Relaxed structures from a DFT study of Y in place of Hf at the 180° domain wall on (110) in polar orthorhombic (Pca21) HfO2

They can include metastable forms and reference structures, such as a clean host or a free molecule. Learned potentials proposed many of the starting structures, and made any amorphous part.

The defect with the wall at one place (Hf71O144Y, charge -1), relaxed in r2SCAN+rVV10:
216
Lattice="10.0866 0 0 5.0433 7.2485 0 -0.0003 -2.2164 32.4521" pbc="T T T"
O 2.246 2.005 0.066
O 7.289 2.005 0.067
Hf 7.676 3.92 0.711
Hf 12.719 3.92 0.71
Hf 2.428 0.139 0.831
Hf 7.471 0.139 0.831
O 4.589 2.913 1.025
O 9.632 2.913 1.025
O 6.319 5.591 1.012
O 11.362 5.591 1.012
O 8.835 5.638 1.113
O 13.879 5.638 1.112
O 3.76 0.584 2.43
O 8.804 0.584 2.43
O 7 3.279 2.514
O 12.043 3.279 2.514
O 1.242 0.603 2.619
O 6.285 0.603 2.619
Hf 5.045 6.066 2.735
Hf 10.089 6.066 2.735
Hf 5.072 2.305 2.886
Hf 10.115 2.305 2.886
O 4.437 4.24 3.408
O 9.481 4.24 3.408
O 6.933 5.734 3.756
O 11.977 5.734 3.756
Hf 2.542 0.449 4.303
Hf 7.585 0.449 4.302
Hf 7.598 3.944 4.432
Hf 12.641 3.943 4.431
O 3.805 2.111 4.607
O 8.848 2.112 4.607
O 9.423 6.654 4.634
O 14.467 6.654 4.633
O 6.329 2.233 4.69
O 11.372 2.233 4.689
O 1.86 -0.126 6.115
O 6.901 -0.126 6.114
O 3.811 4.299 6.088
O 8.853 4.301 6.09
O 6.33 4.406 6.194
O 11.374 4.407 6.193
Hf 5.065 2.578 6.355
Hf 10.108 2.579 6.355
Hf 5.064 6.079 6.477
Hf 10.106 6.079 6.478
O 4.386 0.771 6.984
O 9.428 0.773 6.983
O 6.908 2.269 7.398
O 11.953 2.268 7.395
Hf 7.585 4.219 7.922
Hf 12.63 4.219 7.919
Hf 2.541 0.47 8.054
Hf 7.583 0.469 8.053
O 8.843 5.894 8.192
O 13.885 5.896 8.187
O 4.378 3.165 8.263
O 9.42 3.168 8.263
O 6.319 6.01 8.292
O 11.361 6.011 8.292
O 3.804 0.816 9.705
O 8.846 0.817 9.7
O 6.897 3.657 9.733
O 11.931 3.655 9.723
O 1.286 0.931 9.804
O 6.328 0.934 9.808
Hf 5.065 6.353 9.975
Hf 10.108 6.353 9.973
Hf 5.063 2.602 10.099
Hf 10.102 2.597 10.097
O 4.378 4.552 10.577
O 9.429 4.551 10.595
O 6.914 6.048 11.002
O 11.96 6.056 10.999
Hf 2.538 0.736 11.55
Hf 7.588 0.742 11.548
Hf 7.581 4.241 11.669
Hf 12.613 4.242 11.653
O 3.796 2.423 11.804
O 8.843 2.422 11.804
O 4.384 -0.3 11.886
O 9.446 -0.279 11.883
O 6.329 2.524 11.907
O 11.365 2.513 11.901
O 13.876 4.648 13.25
O 8.845 4.581 13.318
O 1.858 0.155 13.372
O 6.897 0.172 13.37
O 6.325 4.707 13.388
O 11.358 4.706 13.366
Hf 5.052 2.896 13.582
Hf 10.126 2.869 13.589
Hf 5.059 -0.878 13.726
Hf 10.1 -0.882 13.728
O 4.404 1.088 14.246
O 9.442 1.087 14.24
O 11.994 2.569 14.584
O 6.904 2.58 14.662
Hf 7.611 4.511 15.137
Hf 12.628 4.508 15.113
Hf 2.521 0.747 15.303
Hf 7.56 0.734 15.299
O 3.762 -1.036 15.397
O 8.798 -1.02 15.408
O 4.413 3.625 15.373
O 9.561 3.551 15.487
O 1.234 -1.019 15.587
O 6.266 -1.037 15.553
O 6.364 1.046 16.937
O 11.356 1.187 16.918
O 3.764 1.15 16.995
O 8.846 1.247 17.01
O 7.277 3.937 17.012
O 12.194 3.901 16.993
Hf 4.957 -0.581 17.205
Hf 9.991 -0.57 17.219
Y 5.185 2.897 17.249
Hf 10.199 2.907 17.322
O 9.859 4.812 17.994
O 7.951 -0.843 18.122
O 4.812 4.886 18.054
O 2.908 -0.852 18.157
Hf 7.563 1.074 18.748
Hf 2.528 1.077 18.751
Hf 7.772 4.53 18.893
Hf 12.83 4.533 18.871
O 5.588 0.072 19.087
O 10.644 0.109 19.083
O 3.847 2.734 19.139
O 8.942 2.73 19.073
O 11.443 2.798 19.143
O 6.454 2.787 19.22
O 6.436 5.001 20.502
O 11.488 4.98 20.49
O 3.18 0.422 20.581
O 8.224 0.424 20.572
O 8.961 4.998 20.68
O 13.998 5.006 20.691
Hf 5.147 3.219 20.758
Hf 10.203 3.219 20.77
Hf 5.117 -0.539 20.932
Hf 10.164 -0.537 20.924
O 5.738 1.392 21.488
O 10.799 1.398 21.476
O 3.257 2.892 21.849
O 8.313 2.889 21.825
Hf 7.646 4.853 22.342
Hf 12.694 4.854 22.344
Hf 2.592 1.099 22.471
Hf 7.629 1.103 22.466
O 1.334 -0.736 22.674
O 6.38 -0.738 22.672
O 5.818 3.802 22.697
O 10.854 3.81 22.697
O 3.856 -0.619 22.757
O 8.9 -0.607 22.753
O 6.389 1.45 24.161
O 11.431 1.454 24.16
O 8.322 4.275 24.178
O 13.372 4.282 24.181
O 3.866 1.557 24.259
O 8.908 1.56 24.255
Hf 5.125 -0.263 24.394
Hf 10.167 -0.262 24.392
Hf 5.123 3.236 24.513
Hf 10.166 3.236 24.515
O 5.791 5.179 25.054
O 10.834 5.178 25.055
O 3.276 -0.569 25.467
O 8.319 -0.568 25.466
Hf 2.603 1.376 25.964
Hf 7.646 1.376 25.963
Hf 7.641 4.873 26.084
Hf 12.686 4.873 26.086
O 5.808 0.328 26.335
O 10.851 0.329 26.334
O 6.376 3.045 26.253
O 11.42 3.046 26.254
O 3.855 3.152 26.355
O 8.899 3.153 26.354
O 3.285 0.799 27.814
O 8.328 0.799 27.814
O 6.381 5.219 27.757
O 11.424 5.219 27.758
O 8.904 5.339 27.839
O 13.947 5.34 27.839
Hf 5.111 3.509 28.007
Hf 10.155 3.509 28.007
Hf 5.122 -0.245 28.14
Hf 10.165 -0.245 28.139
O 5.774 1.72 28.693
O 10.817 1.72 28.693
O 8.271 3.213 29.039
O 13.315 3.213 29.039
Hf 7.636 5.147 29.554
Hf 12.679 5.147 29.555
Hf 2.618 1.387 29.705
Hf 7.661 1.387 29.705
O 1.377 -0.4 29.828
O 6.421 -0.4 29.828
O 5.708 4.173 29.932
O 10.752 4.173 29.932
O 3.901 -0.381 30.017
O 8.945 -0.381 30.017
O 3.87 1.813 31.334
O 8.913 1.813 31.334
O 6.386 1.86 31.434
O 11.43 1.86 31.434
O 8.118 4.538 31.421
O 13.161 4.538 31.421
Hf 5.235 0.063 31.609
Hf 10.278 0.063 31.609
Hf 5.03 3.533 31.729
Hf 10.073 3.533 31.729
O 0.374 -1.802 32.382
O 5.417 -1.802 32.382

The defect with the wall at one place (Hf71O144Y, charge -1), relaxed in r2SCAN+rVV10:
216
Lattice="10.0866 0 0 5.0433 7.2485 0 -0.0003 -2.2164 32.4521" pbc="T T T"
O 2.249 2.005 0.066
O 7.292 2.005 0.066
Hf 7.677 3.919 0.711
Hf 12.721 3.919 0.711
Hf 2.429 0.139 0.832
Hf 7.472 0.139 0.832
O 4.591 2.913 1.026
O 9.634 2.913 1.026
O 6.32 5.591 1.013
O 11.363 5.591 1.013
O 8.836 5.638 1.113
O 13.88 5.638 1.113
O 3.761 0.584 2.43
O 8.804 0.584 2.43
O 7 3.278 2.514
O 12.044 3.278 2.514
O 1.243 0.603 2.62
O 6.286 0.603 2.62
Hf 5.046 6.066 2.736
Hf 10.089 6.066 2.736
Hf 5.072 2.305 2.886
Hf 10.115 2.305 2.886
O 4.437 4.239 3.408
O 9.481 4.24 3.409
O 6.933 5.733 3.757
O 11.976 5.733 3.757
Hf 2.542 0.449 4.303
Hf 7.586 0.449 4.303
Hf 7.597 3.943 4.433
Hf 12.641 3.943 4.432
O 3.805 2.111 4.607
O 8.848 2.112 4.607
O 9.423 6.654 4.634
O 14.466 6.654 4.633
O 6.329 2.233 4.69
O 11.372 2.233 4.69
O 1.858 -0.126 6.115
O 6.9 -0.126 6.114
O 3.81 4.299 6.089
O 8.852 4.301 6.09
O 6.329 4.406 6.195
O 11.373 4.406 6.195
Hf 5.064 2.579 6.355
Hf 10.107 2.579 6.355
Hf 5.062 6.079 6.478
Hf 10.105 6.079 6.478
O 4.384 0.772 6.983
O 9.426 0.773 6.981
O 6.907 2.269 7.399
O 11.951 2.269 7.397
Hf 7.584 4.219 7.923
Hf 12.628 4.219 7.922
Hf 2.539 0.47 8.053
Hf 7.582 0.47 8.053
O 8.841 5.894 8.191
O 13.884 5.895 8.187
O 4.377 3.167 8.263
O 9.419 3.169 8.263
O 6.318 6.011 8.292
O 11.361 6.011 8.293
O 3.803 0.818 9.701
O 8.846 0.818 9.696
O 6.892 3.658 9.733
O 11.93 3.656 9.728
O 1.283 0.932 9.807
O 6.325 0.933 9.81
Hf 5.061 6.352 9.973
Hf 10.103 6.353 9.972
Hf 5.06 2.604 10.1
Hf 10.1 2.6 10.098
O 4.369 4.552 10.579
O 9.419 4.552 10.592
O 6.903 6.045 11.007
O 11.946 6.051 11.009
Hf 2.535 0.739 11.546
Hf 7.583 0.745 11.547
Hf 7.578 4.244 11.673
Hf 12.612 4.246 11.663
O 3.792 2.424 11.805
O 8.837 2.423 11.801
O 4.374 -0.305 11.881
O 9.434 -0.285 11.875
O 6.321 2.535 11.908
O 11.358 2.527 11.909
O 8.843 4.581 13.317
O 13.875 4.641 13.266
O 1.852 0.169 13.354
O 6.892 0.184 13.357
O 6.319 4.706 13.418
O 11.359 4.703 13.41
Hf 5.045 2.894 13.585
Hf 10.108 2.872 13.593
Hf 5.058 -0.872 13.721
Hf 10.094 -0.873 13.722
O 4.376 1.078 14.219
O 9.415 1.081 14.211
O 11.94 2.564 14.626
O 6.874 2.574 14.667
Hf 12.619 4.511 15.147
Hf 7.594 4.513 15.16
Hf 2.539 0.757 15.297
Hf 7.579 0.757 15.304
O 8.834 -1.041 15.427
O 4.328 3.538 15.394
O 8.849 6.177 15.415
O 1.275 -0.953 15.541
O 6.317 -0.966 15.526
O 9.45 3.482 15.506
O 3.773 1.008 16.955
O 6.387 1.14 17.033
O 8.869 1.126 16.951
O 11.38 1.252 17.03
O 11.963 3.936 17
O 7.052 3.986 17.015
Hf 5.099 -0.609 17.224
Hf 10.124 -0.588 17.23
Y 5.076 2.894 17.305
Hf 10.109 2.904 17.349
O 4.349 4.948 17.915
O 9.501 4.859 17.922
O 1.889 -0.891 18.272
O 6.943 -0.902 18.296
Hf 2.561 1.045 18.761
Hf 7.603 1.043 18.768
Hf 7.591 4.529 18.921
Hf 12.622 4.522 18.916
O 8.829 2.744 19.048
O 3.738 2.738 19.134
O 4.485 0.071 19.151
O 9.535 0.106 19.154
O 11.32 2.759 19.213
O 6.342 2.757 19.279
O 2.081 0.435 20.639
O 7.129 0.425 20.646
O 11.374 4.942 20.57
O 6.329 4.96 20.561
O 8.861 5.003 20.652
O 13.898 5.01 20.659
Hf 4.963 3.198 20.804
Hf 10.01 3.201 20.82
Hf 5.175 -0.572 20.936
Hf 10.212 -0.57 20.933
O 4.783 1.337 21.612
O 9.832 1.34 21.616
O 7.967 2.932 21.753
O 12.986 2.931 21.776
Hf 7.565 4.846 22.368
Hf 12.612 4.848 22.371
Hf 2.729 1.063 22.492
Hf 7.774 1.065 22.494
O 3.884 -0.736 22.687
O 8.927 -0.729 22.692
O 5.614 3.837 22.703
O 10.646 3.842 22.707
O 1.364 -0.684 22.79
O 6.409 -0.684 22.794
O 6.443 1.508 24.115
O 11.485 1.508 24.116
O 8.233 4.207 24.192
O 13.283 4.212 24.196
O 3.915 1.531 24.296
O 8.957 1.531 24.297
Hf 5.15 -0.253 24.394
Hf 10.195 -0.252 24.395
Hf 5.121 3.236 24.545
Hf 10.163 3.236 24.549
O 5.748 5.172 25.093
O 10.79 5.172 25.095
O 3.254 -0.579 25.434
O 8.299 -0.578 25.437
Hf 2.608 1.381 25.962
Hf 7.65 1.38 25.963
Hf 7.634 4.872 26.087
Hf 12.679 4.873 26.088
O 5.81 0.339 26.318
O 10.854 0.339 26.319
O 6.379 3.038 26.287
O 11.424 3.039 26.289
O 3.855 3.151 26.367
O 8.898 3.152 26.367
O 3.283 0.793 27.809
O 8.327 0.793 27.809
O 6.381 5.228 27.764
O 11.425 5.229 27.765
O 8.905 5.342 27.838
O 13.949 5.342 27.839
Hf 5.114 3.512 28.013
Hf 10.158 3.513 28.013
Hf 5.126 -0.243 28.138
Hf 10.169 -0.243 28.138
O 5.769 1.715 28.697
O 10.812 1.715 28.698
O 8.27 3.213 29.042
O 13.313 3.213 29.041
Hf 7.639 5.149 29.555
Hf 12.683 5.149 29.556
Hf 2.619 1.387 29.704
Hf 7.663 1.387 29.705
O 1.38 -0.399 29.83
O 6.424 -0.399 29.831
O 5.711 4.173 29.936
O 10.754 4.173 29.936
O 3.907 -0.38 30.013
O 8.95 -0.38 30.013
O 3.871 1.812 31.334
O 8.915 1.812 31.335
O 6.389 1.86 31.435
O 11.432 1.86 31.435
O 8.121 4.54 31.422
O 13.164 4.54 31.422
Hf 5.237 0.064 31.609
Hf 10.281 0.064 31.61
Hf 5.031 3.532 31.731
Hf 10.075 3.532 31.732
O 0.376 -1.802 32.383
O 5.419 -1.802 32.383

The defect with the wall at one place (Hf71O144Y, charge -1), relaxed in r2SCAN+rVV10:
216
Lattice="10.0866 0 0 5.0433 7.2485 0 -0.0003 -2.2164 32.4521" pbc="T T T"
O 2.226 2.003 0.068
O 7.269 2.003 0.068
Hf 7.654 3.92 0.709
Hf 12.698 3.92 0.709
Hf 2.415 0.14 0.835
Hf 7.458 0.14 0.835
O 4.572 2.917 1.029
O 9.615 2.917 1.029
O 6.303 5.592 1.013
O 11.347 5.592 1.013
O 8.818 5.636 1.119
O 13.862 5.636 1.119
O 3.759 0.585 2.428
O 8.802 0.585 2.428
O 6.998 3.281 2.516
O 12.041 3.281 2.516
O 1.24 0.604 2.618
O 6.283 0.604 2.618
Hf 5.043 6.068 2.735
Hf 10.087 6.068 2.735
Hf 5.075 2.308 2.885
Hf 10.118 2.308 2.885
O 4.444 4.242 3.407
O 9.488 4.242 3.408
O 6.94 5.736 3.753
O 11.984 5.736 3.753
Hf 2.552 0.453 4.297
Hf 7.596 0.453 4.297
Hf 7.612 3.947 4.431
Hf 12.655 3.947 4.43
O 3.819 2.113 4.606
O 8.862 2.113 4.606
O 9.437 6.658 4.633
O 14.48 6.658 4.633
O 6.344 2.233 4.685
O 11.387 2.233 4.685
O 1.891 -0.124 6.114
O 6.933 -0.123 6.113
O 3.84 4.302 6.081
O 8.882 4.304 6.083
O 6.359 4.407 6.188
O 11.402 4.409 6.188
Hf 5.094 2.582 6.352
Hf 10.138 2.583 6.352
Hf 5.097 6.083 6.471
Hf 10.139 6.083 6.472
O 4.424 0.775 6.979
O 9.467 0.776 6.978
O 6.947 2.273 7.391
O 11.992 2.272 7.387
Hf 7.626 4.226 7.911
Hf 12.671 4.226 7.908
Hf 2.587 0.474 8.048
Hf 7.63 0.474 8.048
O 8.888 5.896 8.189
O 13.93 5.898 8.183
O 4.423 3.171 8.259
O 9.465 3.175 8.26
O 6.364 6.01 8.282
O 11.407 6.013 8.284
O 3.868 0.818 9.696
O 8.909 0.82 9.692
O 6.961 3.661 9.727
O 11.995 3.661 9.715
O 1.348 0.935 9.791
O 6.391 0.937 9.8
Hf 5.129 6.357 9.97
Hf 10.172 6.359 9.97
Hf 5.13 2.608 10.087
Hf 10.17 2.604 10.084
O 4.454 4.556 10.573
O 9.507 4.557 10.595
O 6.996 6.056 10.979
O 12.039 6.064 10.981
Hf 2.614 0.741 11.533
Hf 7.666 0.748 11.535
Hf 12.688 4.249 11.645
Hf 7.659 4.248 11.659
O 3.879 2.425 11.795
O 8.925 2.426 11.796
O 4.463 -0.294 11.889
O 9.526 -0.272 11.882
O 6.415 2.522 11.891
O 11.45 2.509 11.879
O 3.87 4.652 13.241
O 8.924 4.581 13.321
O 6.416 4.713 13.35
O 11.442 4.711 13.334
O 1.94 0.161 13.354
O 6.981 0.175 13.36
Hf 5.156 2.893 13.559
Hf 10.231 2.864 13.567
Hf 0.105 -0.889 13.722
Hf 5.154 -0.883 13.72
O 4.507 1.098 14.271
O 9.537 1.093 14.253
O 12.15 2.579 14.536
O 7.05 2.588 14.63
Hf 7.727 4.505 15.124
Hf 12.758 4.505 15.109
Hf 7.619 0.736 15.291
Hf 2.581 0.76 15.283
O 4.652 3.715 15.325
O 3.865 -1.027 15.397
O 8.902 -1 15.414
O 9.784 3.597 15.437
O 6.386 -1.048 15.545
O 1.361 -1.023 15.565
O 6.327 1.074 16.91
O 11.304 1.219 16.876
O 3.732 1.139 17.017
O 8.808 1.227 17.039
O 7.819 3.824 17.011
O 12.703 3.831 16.977
Hf 5.025 -0.585 17.188
Hf 10.091 -0.565 17.197
Y 5.037 2.92 17.273
Hf 10.017 2.925 17.333
O 10.498 4.852 17.938
O 5.593 4.944 17.959
O 3.107 -0.895 18.218
O 8.174 -0.915 18.186
Hf 2.484 1.09 18.73
Hf 7.522 1.071 18.738
Hf 7.484 4.572 18.899
Hf 12.514 4.555 18.876
O 5.672 0.028 19.105
O 10.704 0.09 19.103
O 11.297 2.725 19.113
O 8.807 2.84 19.11
O 3.714 2.859 19.149
O 6.317 2.714 19.212
O 3.144 0.486 20.567
O 8.183 0.478 20.571
O 11.301 4.928 20.558
O 6.257 4.957 20.575
O 8.785 5.015 20.666
O 13.829 5.023 20.659
Hf 5.004 3.202 20.779
Hf 10.048 3.197 20.789
Hf 4.996 -0.546 20.924
Hf 10.044 -0.542 20.917
O 5.637 1.382 21.499
O 10.702 1.393 21.485
O 3.152 2.892 21.87
O 8.201 2.887 21.857
Hf 7.528 4.842 22.363
Hf 12.579 4.841 22.357
Hf 2.487 1.094 22.48
Hf 7.521 1.093 22.478
O 1.224 -0.734 22.664
O 6.268 -0.743 22.659
O 5.703 3.785 22.724
O 10.741 3.792 22.724
O 3.744 -0.622 22.762
O 8.79 -0.616 22.759
O 6.296 1.436 24.174
O 11.34 1.441 24.172
O 8.232 4.269 24.193
O 13.278 4.275 24.192
O 3.772 1.551 24.268
O 8.814 1.553 24.265
Hf 5.028 -0.273 24.399
Hf 10.071 -0.271 24.397
Hf 5.031 3.225 24.533
Hf 10.075 3.225 24.534
O 5.708 5.177 25.063
O 10.75 5.176 25.065
O 3.192 -0.575 25.476
O 8.235 -0.574 25.475
Hf 2.519 1.367 25.976
Hf 7.562 1.367 25.976
Hf 7.563 4.866 26.095
Hf 12.607 4.867 26.094
O 5.725 0.322 26.34
O 10.769 0.323 26.339
O 6.297 3.041 26.263
O 11.341 3.041 26.264
O 3.774 3.146 26.37
O 8.818 3.145 26.371
O 3.22 0.79 27.82
O 8.264 0.79 27.82
O 6.316 5.215 27.767
O 11.359 5.216 27.768
O 8.84 5.335 27.846
O 13.884 5.335 27.846
Hf 5.046 3.502 28.015
Hf 10.09 3.502 28.015
Hf 5.062 -0.252 28.151
Hf 10.105 -0.252 28.15
O 5.716 1.714 28.7
O 10.759 1.714 28.701
O 8.214 3.207 29.046
O 13.258 3.207 29.046
Hf 7.583 5.141 29.562
Hf 12.626 5.141 29.562
Hf 2.57 1.381 29.712
Hf 7.613 1.381 29.712
O 1.329 -0.404 29.835
O 6.372 -0.404 29.835
O 5.66 4.167 29.936
O 10.703 4.167 29.936
O 3.854 -0.386 30.025
O 8.897 -0.386 30.025
O 3.837 1.812 31.334
O 8.88 1.812 31.334
O 6.352 1.856 31.44
O 11.395 1.856 31.44
O 8.085 4.531 31.423
O 13.128 4.531 31.423
Hf 5.198 0.059 31.613
Hf 10.241 0.059 31.613
Hf 5.002 3.529 31.738
Hf 10.045 3.529 31.738
O 0.344 -1.803 32.386
O 5.387 -1.803 32.386
